Relaxed structures: Ti3C2O

Films of Ti3C2O with (010) faces were cut to different thicknesses. Each has the bulk's composition, and bare surfaces. Indices refer to the conventional cell of the ordered crystal (C2/m). On the cubic axes of the simpler crystal in which C and O aren't told apart, (010) is of the type {110}. The in-plane lattice was held at the bulk's, and all atoms relaxed.

The (010) surface of Ti3C2O (C2/m), 4.5 Å film, relaxed in r2SCAN:
12
Lattice="5.2986 -0.0001 0 -1.7603 4.9723 0 0 0 16.0215" pbc="T T F"
C 0 0 6.45
Ti 3.529 1.247 6.642
O 1.769 2.486 6.62
Ti 0.009 3.725 6.642
C 2.649 0 8.011
Ti 0.847 1.191 8.011
C -0.88 2.486 8.011
Ti 2.691 3.781 8.011
Ti 3.529 1.247 9.38
O 1.769 2.486 9.402
Ti 0.009 3.725 9.38
C 0 0 9.572

The (010) surface of Ti3C2O (C2/m), 4.5 Å film, relaxed in PBEsol:
12
Lattice="5.2583 0 0 -1.7468 4.9349 0 0 0 16.0215" pbc="T T F"
C 0 0 6.454
Ti 3.492 1.246 6.644
O 1.756 2.467 6.613
Ti 0.019 3.689 6.644
C 2.629 0 8.011
Ti 0.84 1.182 8.011
C -0.873 2.467 8.011
Ti 2.671 3.753 8.011
Ti 3.492 1.246 9.378
O 1.756 2.467 9.408
Ti 0.019 3.689 9.378
C 0 0 9.567

The (010) surface of Ti3C2O (C2/m), 4.5 Å film, relaxed in r2SCAN+D3(BJ)-ATM:
12
Lattice="5.2842 0 0 -1.7554 4.9589 0 0 0 16.0215" pbc="T T F"
C 0 0 6.448
Ti 3.518 1.245 6.641
O 1.764 2.479 6.618
Ti 0.011 3.713 6.641
C 2.642 0 8.011
Ti 0.845 1.188 8.011
C -0.878 2.479 8.011
Ti 2.684 3.771 8.011
Ti 3.518 1.245 9.381
O 1.764 2.479 9.404
Ti 0.011 3.713 9.381
C 0 0 9.574

The (010) surface of Ti3C2O (C2/m), 9.1 Å film, relaxed in r2SCAN:
24
Lattice="5.2986 -0.0001 0 -1.7603 4.9723 0 0 0 20.5505" pbc="T T F"
C 0 0 6.439
Ti 3.525 1.27 6.633
O 1.769 2.486 6.614
Ti 0.013 3.702 6.633
Ti 0.848 1.171 7.91
Ti 2.691 3.801 7.91
C 2.649 0 7.952
C -0.88 2.486 7.981
C 0 0 9.508
Ti 3.607 1.229 9.484
O 1.769 2.486 9.542
Ti -0.069 3.743 9.484
O 2.649 0 11.009
C -0.88 2.486 11.043
Ti 0.811 1.257 11.067
Ti 2.727 3.715 11.067
C 0 0 12.57
Ti 3.571 1.315 12.64
C 1.769 2.486 12.598
Ti -0.033 3.658 12.64
O 2.649 0 13.936
Ti 0.894 1.216 13.917
Ti 2.645 3.756 13.917
C -0.88 2.486 14.111

The (010) surface of Ti3C2O (C2/m), 9.1 Å film, relaxed in PBEsol:
24
Lattice="5.2583 0 0 -1.7468 4.9349 0 0 0 20.5505" pbc="T T F"
C 0 0 6.463
O 1.756 2.467 6.619
Ti 3.491 1.258 6.653
Ti 0.02 3.677 6.653
Ti 0.842 1.17 7.938
Ti 2.669 3.765 7.938
C 2.629 0 7.978
C -0.873 2.467 7.997
C 0 0 9.516
Ti 3.571 1.22 9.496
O 1.756 2.467 9.538
Ti -0.06 3.715 9.496
O 2.629 0 11.013
C -0.873 2.467 11.035
Ti 0.813 1.248 11.054
Ti 2.698 3.687 11.054
C 0 0 12.553
Ti 3.543 1.298 12.612
C 1.756 2.467 12.572
Ti -0.031 3.637 12.612
O 2.629 0 13.931
Ti 0.894 1.209 13.897
Ti 2.618 3.726 13.897
C -0.873 2.467 14.087

The (010) surface of Ti3C2O (C2/m), 9.1 Å film, relaxed in r2SCAN+D3(BJ)-ATM:
24
Lattice="5.2842 0 0 -1.7554 4.9589 0 0 0 20.5505" pbc="T T F"
C 0 0 6.444
Ti 3.515 1.267 6.638
O 1.764 2.479 6.616
Ti 0.014 3.692 6.638
Ti 0.846 1.169 7.919
Ti 2.683 3.789 7.919
C 2.642 0 7.958
C -0.878 2.479 7.986
C 0 0 9.51
Ti 3.596 1.227 9.486
O 1.764 2.479 9.54
Ti -0.067 3.732 9.486
O 2.642 0 11.01
C -0.878 2.479 11.04
Ti 0.811 1.253 11.064
Ti 2.718 3.706 11.064
C 0 0 12.565
Ti 3.561 1.31 12.632
C 1.764 2.479 12.592
Ti -0.032 3.649 12.632
O 2.642 0 13.935
Ti 0.892 1.212 13.912
Ti 2.637 3.747 13.912
C -0.878 2.479 14.107

The (010) surface of Ti3C2O (C2/m), 13.6 Å film, relaxed in r2SCAN:
36
Lattice="5.2986 -0.0001 0 -1.7603 4.9723 0 0 0 25.0796" pbc="T T F"
C 0 0 6.433
Ti 3.527 1.27 6.626
O 1.769 2.486 6.605
Ti 0.011 3.702 6.626
C 2.649 0 7.937
Ti 0.85 1.173 7.887
Ti 2.688 3.799 7.887
C -0.88 2.486 7.964
C 0 0 9.503
Ti 3.612 1.23 9.468
O 1.769 2.486 9.532
Ti -0.073 3.742 9.468
O 2.649 0 11.017
C -0.88 2.486 11.025
Ti 0.813 1.257 11.053
Ti 2.725 3.715 11.053
C 0 0 12.54
Ti 3.551 1.31 12.54
C 1.769 2.486 12.54
Ti -0.013 3.662 12.54
Ti 0.813 1.257 14.027
Ti 2.725 3.715 14.027
O 2.649 0 14.062
C -0.88 2.486 14.055
O 1.769 2.486 15.548
C 0 0 15.577
Ti 3.612 1.23 15.612
Ti -0.073 3.742 15.612
C 2.649 0 17.143
C -0.88 2.486 17.115
Ti 0.85 1.173 17.193
Ti 2.688 3.799 17.193
Ti 3.527 1.27 18.453
O 1.769 2.486 18.474
Ti 0.011 3.702 18.453
C 0 0 18.646

The (010) surface of Ti3C2O (C2/m), 13.6 Å film, relaxed in PBEsol:
36
Lattice="5.2583 0 0 -1.7468 4.9349 0 0 0 25.0796" pbc="T T F"
C 0 0 6.474
O 1.756 2.467 6.627
Ti 3.493 1.258 6.662
Ti 0.019 3.677 6.662
Ti 0.844 1.171 7.932
Ti 2.667 3.764 7.932
C 2.629 0 7.98
C -0.873 2.467 7.998
C 0 0 9.526
Ti 3.573 1.22 9.495
O 1.756 2.467 9.543
Ti -0.062 3.715 9.495
O 2.629 0 11.031
C -0.873 2.467 11.034
Ti 0.814 1.245 11.061
Ti 2.698 3.69 11.061
C 0 0 12.54
Ti 3.524 1.293 12.54
C 1.756 2.467 12.54
Ti -0.013 3.642 12.54
O 2.629 0 14.049
Ti 0.814 1.245 14.019
C -0.873 2.467 14.045
Ti 2.698 3.69 14.019
O 1.756 2.467 15.537
C 0 0 15.554
Ti 3.573 1.22 15.585
Ti -0.062 3.715 15.585
C 2.629 0 17.1
Ti 0.844 1.171 17.148
C -0.873 2.467 17.081
Ti 2.667 3.764 17.148
Ti 3.493 1.258 18.418
Ti 0.019 3.677 18.418
O 1.756 2.467 18.452
C 0 0 18.606

The (010) surface of Ti3C2O (C2/m), 13.6 Å film, relaxed in r2SCAN+D3(BJ)-ATM:
36
Lattice="5.2842 0 0 -1.7554 4.9589 0 0 0 25.0796" pbc="T T F"
C 0 0 6.443
Ti 3.517 1.267 6.637
O 1.764 2.479 6.613
Ti 0.012 3.692 6.637
C 2.642 0 7.949
Ti 0.848 1.171 7.901
Ti 2.681 3.788 7.901
C -0.878 2.479 7.976
C 0 0 9.511
Ti 3.6 1.227 9.476
O 1.764 2.479 9.536
Ti -0.071 3.732 9.476
O 2.642 0 11.022
C -0.878 2.479 11.028
Ti 0.812 1.253 11.056
Ti 2.717 3.706 11.056
C 0 0 12.54
Ti 3.541 1.305 12.54
C 1.764 2.479 12.54
Ti -0.012 3.654 12.54
Ti 0.812 1.253 14.023
Ti 2.717 3.706 14.023
O 2.642 0 14.058
C -0.878 2.479 14.051
O 1.764 2.479 15.543
C 0 0 15.569
Ti 3.6 1.227 15.603
Ti -0.071 3.732 15.603
C 2.642 0 17.131
C -0.878 2.479 17.104
Ti 0.848 1.171 17.178
Ti 2.681 3.788 17.178
Ti 3.517 1.267 18.443
Ti 0.012 3.692 18.443
O 1.764 2.479 18.467
C 0 0 18.636
